Relaxed structures from a DFT study of one impact of a neutral 5 eV F atom on a rearranged form of amorphous SiO2 with F; incident along the normal, aimed at a point 0.1 Å from the highest Si atom, on a line that passes 0.89 Å from F 0.8 Å above the top and 0.10 Å from Si 0.4 Å below the top

They can include metastable forms, forms that only their symmetry keeps from distorting, and reference structures, such as a clean host or a free molecule. Many lattices were held, and may come from another functional. Learned potentials proposed many of the starting structures, and made any amorphous part.

A slab after an impact (13 F, 12 H, 108 O and 58 Si atoms, net moment 1 μB), relaxed in r2SCAN with the first 38 atoms held:
191
Lattice="11.8639 12.0409 0 -12.2324 12.0409 0 0 0 24.7" pbc="T T F"
H -5.553 8.504 2
H 6.495 8.504 2
H 1.397 2.37 2.221
H -0.609 11.547 2.235
H 1.212 14.411 2.221
H -6.341 16.294 2.189
H 5.707 16.294 2.189
H -0.793 23.588 2.235
O 0.269 11.59 2.618
O 0.085 23.631 2.618
O 0.771 2.226 2.933
O 0.587 14.267 2.933
O -4.071 15.686 3.092
O 7.977 15.686 3.092
H -1.415 4.226 3.212
H -1.599 16.267 3.212
Si -5.477 8.685 3.449
Si 6.571 8.685 3.449
Si -5.627 15.999 3.436
Si 6.421 15.999 3.436
O -4.856 10.182 3.744
O 7.192 10.182 3.744
Si -11.461 12.805 3.654
Si 0.587 12.805 3.654
H 2.94 4.14 3.884
H 2.756 16.181 3.884
Si -2.604 3.98 4.027
Si -2.789 16.021 4.027
O -4.499 7.546 4.092
O -6.972 8.57 4.086
O 5.076 8.57 4.086
O -6.291 14.709 4.147
O 5.757 14.709 4.147
O -4.683 19.587 4.092
O -9.996 12.446 4.21
O 2.052 12.446 4.21
O -5.744 17.223 4.481
O 6.304 17.223 4.481
O 8.857 12.179 4.514
O -3.187 12.182 4.57
O -0.4 0.817 4.763
O -2.952 5.392 4.79
O -0.58 12.876 4.768
O -3.133 17.439 4.779
O -2.338 2.66 4.914
O -2.53 14.713 4.934
Si -4.368 6.181 4.975
Si -4.141 10.932 5.014
Si 7.903 10.946 4.998
Si -4.55 18.221 4.965
O -8.218 10.677 5.118
O 3.84 10.673 5.118
Si -2.086 13.19 5.244
Si 9.952 13.172 5.207
Si 2.786 4.216 5.305
Si 2.584 16.276 5.319
Si -7.721 9.174 5.413
Si 4.301 9.156 5.4
Si -9.004 12.058 5.445
Si 3.05 12.053 5.436
O 2.49 5.754 5.644
O -7.89 13.216 5.631
O 4.157 13.216 5.621
Si -7.03 14.576 5.603
Si 5 14.586 5.589
O 2.953 8.304 5.706
O 2.325 17.819 5.685
O -3.174 9.906 5.842
O 2.822 20.365 5.834
O 1.575 3.31 5.913
O 8.86 9.942 5.857
O -8.025 15.807 5.929
O 4.01 15.815 5.918
O 6.735 11.489 6.014
O 1.39 15.381 5.984
O -5.302 11.459 6.05
O -4.731 18.48 6.535
O -4.535 6.433 6.556
Si 2.747 6.988 6.622
O 5.284 8.934 6.711
O -6.661 9.008 6.674
Si 2.694 19 6.704
O -9.841 11.895 6.828
O 2.216 11.885 6.815
O 9.956 13.07 6.834
O -5.959 14.655 6.804
O 6.064 14.689 6.788
O -2.046 13.107 6.872
O -0.678 3.343 7.262
Si 0.932 3.274 7.405
Si -2.946 9.71 7.44
O -0.856 15.442 7.374
O 4.144 18.769 7.435
O 4.089 6.76 7.521
Si 9.046 9.771 7.463
Si 0.755 15.317 7.484
O 8.565 15.274 7.473
O 1.419 7.133 7.569
Si 6.771 11.589 7.644
O -3.476 15.252 7.572
Si -1.912 2.41 7.715
Si -5.236 11.528 7.683
O -2.925 8.137 7.792
Si -2.069 14.462 7.799
O 1.52 19.103 7.817
O -3.246 20.253 7.82
O -1.538 10.335 7.905
Si 7.176 14.572 7.917
O -1.763 22.39 7.947
Si -4.061 7.002 7.99
Si -6.851 8.004 7.965
Si 5.075 7.962 8.025
Si -4.864 14.514 7.957
Si -4.308 19.053 7.977
O -4.544 12.926 8.101
O 7.453 12.983 8.088
O 1.425 1.958 8.183
O 1.402 4.574 8.249
O -4.222 10.374 8.212
O 7.768 10.45 8.215
O 1.131 13.914 8.176
O 5.296 11.487 8.3
Si 1.768 12.434 8.272
Si -10.274 12.473 8.284
O -6.696 11.451 8.388
O 1.295 16.537 8.407
O 6.496 7.455 8.617
O -5.435 7.588 8.621
Si 0.891 6.05 8.66
O -0.707 6.028 8.842
O 0.64 11.459 8.902
O -11.489 11.591 8.906
O -3.473 18.027 8.904
Si 0.864 18.04 8.857
O -0.752 18.196 8.86
O -3.366 5.947 9.006
O -7.728 8.729 9.106
O 4.29 8.729 9.207
O -8.961 12.489 9.238
O 3.074 12.52 9.227
O -1.762 2.048 9.273
Si -0.764 10.747 9.274
Si -0.99 22.853 9.299
O -1.923 14.074 9.357
O -5.32 15.009 9.434
O 6.772 15.096 9.394
Si -7.519 11.939 9.718
Si 4.534 11.989 9.661
Si -1.981 6.03 9.848
Si -2.104 18.117 9.764
O 1.649 6.595 10.01
O -0.417 9.428 10.146
O -0.619 21.521 10.148
O -1.785 11.624 10.179
O 10.223 11.685 10.218
O 1.454 18.332 10.335
O 5.423 13.1 10.411
O -6.646 13.033 10.524
Si 9.671 13.174 10.529
Si -2.352 13.086 10.559
F -2.09 16.775 10.602
F -1.933 4.731 10.748
Si -7.92 9.125 10.655
Si 4.165 9.216 10.739
O 4.342 10.811 10.744
Si -5.346 13.982 10.703
Si 6.688 14.067 10.655
O -1.906 7.329 10.806
O -7.782 10.725 10.758
O -3.95 13.155 10.828
O 8.077 13.232 10.829
O -2.131 19.391 10.765
O 2.51 20.651 11.167
Si -1.137 20.542 11.326
Si -0.921 8.493 11.358
O 2.729 8.861 11.375
F -6.828 8.453 11.569
F 5.327 8.578 11.593
Si 1.609 19.373 11.562
F -1.451 1.71 11.792
F -1.628 13.509 11.893
F 6.394 14.91 11.95
F -5.538 14.798 12.031
O 0.155 19.887 12.036
O 0.345 7.9 12.158
F -1.758 9.345 12.38
F -1.93 21.372 12.397
Si 1.925 7.974 12.456
F 2.521 6.524 12.563
F 2.3 18.619 12.757
F 2.148 8.623 13.877
